Relaxed surfaces of MgAl2Se4 (Fd-3m)

Miller indices refer to the conventional cell with roughly a = 10.8 Å. A slab's termination, or an adsorbate's site, needn't be the most stable one. Unless it was free, the lattice is the bulk crystal's, which may come from another functional.

A (100) slab (16 Al, 8 Mg and 32 Se atoms), relaxed in r2SCAN+rVV10 with the first 26 atoms held:
56
Lattice="7.5851 0 0 0 15.1703 0 0 0 25.047" pbc="T T F"
Se 1.725 1.896 11.061
Se 5.86 1.896 11.061
Se 1.725 9.481 11.061
Se 5.86 9.481 11.061
Al 0 0 11.183
Al 0 3.793 11.183
Al 0 7.585 11.183
Al 0 11.378 11.183
Se 1.725 5.689 11.304
Se 5.86 5.689 11.304
Se 1.725 13.274 11.304
Se 5.86 13.274 11.304
Mg 3.793 1.896 12.524
Mg 3.793 9.481 12.524
Se 0 3.964 13.743
Se 0 7.414 13.743
Se 0 11.549 13.743
Se 0 14.999 13.743
Al 1.896 5.689 13.864
Al 5.689 5.689 13.864
Al 1.896 13.274 13.864
Al 5.689 13.274 13.864
Se 3.793 3.964 13.986
Se 3.793 7.414 13.986
Se 3.793 11.549 13.986
Se 3.793 14.999 13.986
Mg 1.155 13.498 7.93
Se 3.194 14.965 7.96
Se 3.832 3.344 8.101
Se 3.862 10.979 8.141
Se 3.59 7.628 8.186
Se 7.268 0.303 8.46
Se 0.209 3.782 8.538
Se 7.492 7.829 8.492
Se 0.148 11.324 8.548
Al 1.885 1.801 8.658
Al 5.907 2.34 8.706
Al 5.398 9.131 8.704
Al 1.895 9.453 8.659
Mg 3.774 5.54 9.655
Mg 3.864 13.113 9.665
Mg 7.373 1.942 15.379
Mg 7.42 9.398 15.391
Al 3.416 0.539 16.278
Al 3.779 3.875 16.397
Al 4.136 7.221 16.356
Al 3.753 11.288 16.389
Se 5.784 5.51 16.453
Se 5.591 13.025 16.541
Se 2.238 13.538 16.54
Se 2.183 5.824 16.63
Se 1.873 2.214 16.849
Se 5.275 1.891 16.947
Se 5.211 9.33 16.928
Se 1.686 10.072 17.09
Mg 0.249 12.138 17.1

A (311) slab (32 Al, 16 Mg and 64 Se atoms), relaxed in r2SCAN+rVV10:
112
Lattice="13.1379 0 0 4.3793 14.5244 0 0 0 27.2573" pbc="T T F"
Se 7.623 1.684 7.407
Se 10.93 12.501 7.421
Se 9.168 5.27 7.711
Se 10.148 8.66 7.715
Se 1.649 1.51 7.772
Se 3.793 8.757 7.798
Se 2.31 5.189 8.123
Al 8.321 7.35 8.142
Se 4.48 12.61 8.063
Al 11.165 14.447 8.594
Mg 14.734 9.468 8.77
Mg 12.626 2.099 8.86
Mg 7.733 3.484 9.024
Al 4.146 6.563 9.022
Al 10.942 6.592 8.961
Al 5.214 10.475 8.994
Mg 9.928 10.96 8.998
Al 6.481 13.918 9.039
Al 3.234 2.943 9.053
Se 4.365 0.645 9.404
Se 6.467 7.926 9.394
Se 10.835 0.59 9.539
Se 14.22 11.722 9.528
Se 5.304 4.358 9.619
Se 12.11 4.455 9.64
Se 13.1 7.731 9.617
Se 7.428 11.582 9.567
Al 16.258 12.977 10.185
Al 14.273 5.575 10.341
Se 12.108 14.186 11.004
Se 10.053 6.865 11.224
Se 4.42 10.765 11.24
Se 5.414 14.026 11.229
Se 8.853 3.326 11.346
Se 2.279 3.438 11.257
Se 3.264 6.747 11.264
Se 10.993 10.504 11.31
Mg 5.405 0.342 11.713
Mg 7.644 7.593 11.651
Al 13.09 11.891 11.737
Al 9.845 1.029 11.775
Al 10.973 4.566 12.01
Al 12.066 8.294 11.98
Al 4.44 4.565 12.096
Al 6.569 11.903 12.062
Mg 3.272 8.939 12.525
Se 15.107 13.277 12.485
Mg 1.157 1.607 12.624
Se 13.027 5.985 12.576
Se 11.874 2.358 12.813
Se 14.014 9.658 12.791
Se 7.647 9.755 12.935
Se 5.484 2.483 13.047
Se 6.484 5.788 12.964
Se 8.623 13.048 13.013
Al 9.841 10.921 13.607
Al 7.676 3.603 13.65
Se 8.894 1.476 14.244
Se 12.033 12.042 14.21
Se 9.87 4.769 14.323
Se 11.033 8.737 14.293
Se 5.643 12.167 14.445
Se 3.503 4.866 14.466
Mg 16.36 12.918 14.633
Mg 14.245 5.586 14.732
Se 4.49 8.539 14.681
Se 2.41 1.248 14.772
Al 10.949 2.621 15.195
Al 6.544 9.958 15.247
Al 13.077 9.959 15.161
Al 5.451 6.23 15.278
Al 4.427 2.633 15.52
Al 7.672 13.496 15.483
Mg 12.113 14.182 15.545
Mg 9.873 6.932 15.607
Se 6.524 4.02 15.947
Se 8.665 11.199 15.911
Se 12.103 0.499 16.028
Se 13.097 3.759 16.017
Se 7.464 7.659 16.033
Se 14.253 7.777 15.993
Se 15.238 11.087 16
Se 5.409 0.339 16.253
Al 3.244 8.95 16.916
Al 1.259 1.548 17.072
Se 4.417 6.794 17.641
Se 5.407 10.07 17.617
Se 12.213 10.167 17.638
Se 3.297 2.802 17.729
Se 10.089 2.942 17.69
Se 6.682 13.935 17.718
Se 11.05 6.599 17.863
Se 13.152 13.879 17.853
Al 11.037 0.606 18.218
Al 13.372 7.961 18.236
Mg 9.785 11.041 18.233
Al 14.283 11.581 18.204
Mg 7.589 3.565 18.259
Al 12.303 4.05 18.263
Al 6.576 7.932 18.296
Mg 4.891 12.426 18.397
Mg 2.783 5.057 18.487
Al 6.352 0.077 18.664
Al 9.196 7.175 19.115
Se 15.207 9.336 19.134
Se 13.037 1.914 19.194
Se 13.724 5.768 19.46
Se 7.369 5.864 19.542
Se 8.349 9.254 19.546
Se 15.868 13.014 19.486
Se 6.587 2.023 19.837
Se 9.894 12.84 19.85

A (100) slab (8 Al, 4 Mg and 16 Se atoms), relaxed in r2SCAN+rVV10 with the first 14 atoms held:
28
Lattice="7.5851 0 0 0 7.5851 0 0 0 23.8274" pbc="T T F"
Mg 1.896 3.793 9.842
Se 5.689 1.725 11.061
Se 5.689 5.86 11.061
Al 0 0 11.183
Al 3.793 0 11.183
Se 1.896 1.725 11.304
Se 1.896 5.86 11.304
Mg 5.689 3.793 12.524
Se 0.172 0 13.743
Se 3.621 0 13.743
Al 1.896 1.896 13.864
Al 1.896 5.689 13.864
Se 0.172 3.793 13.986
Se 3.621 3.793 13.986
Se 3.952 3.565 8.164
Se 7.426 3.565 8.164
Mg 1.896 1.281 8.297
Se 4.003 7.49 8.455
Se 7.375 7.49 8.455
Al 5.689 1.809 8.683
Al 5.689 5.371 8.701
Mg 5.689 0.009 15.496
Al 3.866 3.793 16.402
Al 7.512 3.793 16.402
Se 1.896 2.077 16.46
Se 1.896 5.5 16.467
Se 5.689 2.149 16.878
Se 5.689 5.443 16.859

A (310) slab (28 Al, 14 Mg and 56 Se atoms), relaxed in r2SCAN+rVV10 with the first 42 atoms held:
98
Lattice="10.727 0 0 0 16.9609 0 0 0 25.5747" pbc="T T F"
Al 5.364 0 10.629
Se 2.803 0.153 10.552
Al 0 8.48 10.629
Se 2.56 8.634 10.552
Se 8.167 8.327 10.706
Se 7.924 16.807 10.706
Se 5.242 2.467 11.324
Se 0.121 10.948 11.324
Al 2.682 2.544 11.477
Mg 4.023 6.784 11.477
Al 2.682 11.025 11.477
Mg 1.341 15.265 11.477
Se 0.121 2.621 11.63
Se 5.242 11.101 11.63
Se 8.167 5.242 12.248
Se 7.924 13.722 12.248
Al 0 5.088 12.325
Al 5.364 13.569 12.325
Se 2.56 4.935 12.402
Se 2.803 13.415 12.402
Se 10.606 7.556 13.02
Se 5.485 16.036 13.02
Mg 6.704 3.392 13.173
Al 8.045 7.632 13.173
Mg 9.386 11.873 13.173
Al 8.045 16.113 13.173
Se 5.485 7.709 13.326
Se 10.606 16.19 13.326
Se 2.56 1.849 13.944
Se 2.803 10.33 13.944
Al 0 1.696 14.021
Al 5.364 10.177 14.021
Se 8.167 1.543 14.098
Se 7.924 10.023 14.098
Se 0.121 4.164 14.716
Se 5.242 12.644 14.716
Mg 4.023 0 14.869
Al 2.682 4.24 14.869
Mg 1.341 8.48 14.869
Al 2.682 12.721 14.869
Se 5.242 4.317 15.023
Se 0.121 12.797 15.023
Se 3.075 7.184 6.86
Se 2.289 15.665 6.86
Se 7.671 7.064 7.199
Se 8.42 15.544 7.199
Al 5.412 7.39 7.718
Al 10.679 15.87 7.718
Se 0.313 1.261 7.861
Se 5.05 9.741 7.861
Se 5.208 0.859 8.127
Se 0.156 9.339 8.127
Al 2.702 0.786 8.205
Al 2.662 9.267 8.205
Mg 1.902 5.584 8.384
Mg 3.462 14.065 8.384
Se 7.787 3.628 8.617
Se 8.303 12.108 8.617
Se 2.945 3.34 8.924
Se 2.419 11.82 8.924
Al 5.459 3.162 9.028
Al 10.632 11.642 9.028
Al 7.946 6.035 9.372
Al 8.144 14.515 9.372
Mg 9.273 1.814 9.64
Se 5.411 5.86 9.644
Mg 6.818 10.294 9.64
Se 10.679 14.341 9.644
Se 10.613 6.007 9.875
Se 5.478 14.487 9.875
Se 2.829 6.625 15.799
Al 5.396 6.733 15.796
Se 7.91 6.972 15.766
Se 2.535 15.106 15.799
Al 10.694 15.213 15.796
Se 8.18 15.452 15.766
Al 8.031 1.014 16.422
Al 8.059 9.494 16.422
Se 10.55 0.748 16.581
Se 5.541 9.228 16.581
Mg 9.476 5.242 16.691
Mg 6.615 13.723 16.691
Se 5.638 0.917 16.947
Se 10.452 9.397 16.947
Se 2.86 3.033 17.169
Al 5.61 3.354 17.202
Se 2.504 11.513 17.169
Al 10.481 11.834 17.202
Se 8.105 3.207 17.648
Se 7.986 11.687 17.648
Mg 0.371 2.942 17.778
Al 2.723 5.305 17.842
Mg 4.993 11.423 17.778
Al 2.641 13.785 17.842
Se 5.111 5.572 18.304
Se 0.253 14.053 18.304
Se 0.481 5.355 18.691
Se 4.883 13.835 18.691

A (110) slab (12 Al, 6 Mg and 24 Se atoms), relaxed in r2SCAN+rVV10 with the first 14 atoms held:
42
Lattice="7.5851 0 0 0 10.727 0 0 0 23.9729" pbc="T T F"
Al 0 0 10.953
Al 3.793 0 10.953
Se 3.964 2.56 10.953
Se 7.414 2.56 10.953
Mg 1.896 4.023 10.953
Mg 5.689 6.704 10.953
Se 0.172 8.167 10.953
Se 3.621 8.167 10.953
Se 5.689 0.121 12.677
Se 1.896 10.606 12.677
Al 5.689 2.682 12.849
Al 1.896 8.045 12.849
Se 5.689 5.242 13.02
Se 1.896 5.485 13.02
Se 3.987 3.085 6.93
Se 7.39 3.085 6.93
Se 0.195 7.642 6.93
Se 3.598 7.642 6.93
Al 0 5.364 7.606
Al 3.793 5.364 7.606
Mg 1.896 2.102 7.865
Mg 5.689 8.625 7.865
Al 5.689 2.634 8.987
Al 1.896 8.093 8.987
Se 5.689 0.1 9.117
Se 5.689 5.18 9.058
Se 1.896 5.547 9.058
Se 1.896 10.627 9.117
Se 0.018 2.763 14.554
Se 3.774 2.763 14.554
Se 3.811 7.964 14.554
Se 7.567 7.964 14.554
Al 0 5.364 14.851
Al 3.793 5.364 14.851
Mg 1.896 0.935 15.184
Mg 5.689 9.792 15.184
Al 5.689 2.665 16.077
Al 1.896 8.062 16.077
Se 5.689 5.089 16.527
Se 1.896 5.638 16.527
Se 5.689 0.637 17.144
Se 1.896 10.09 17.144
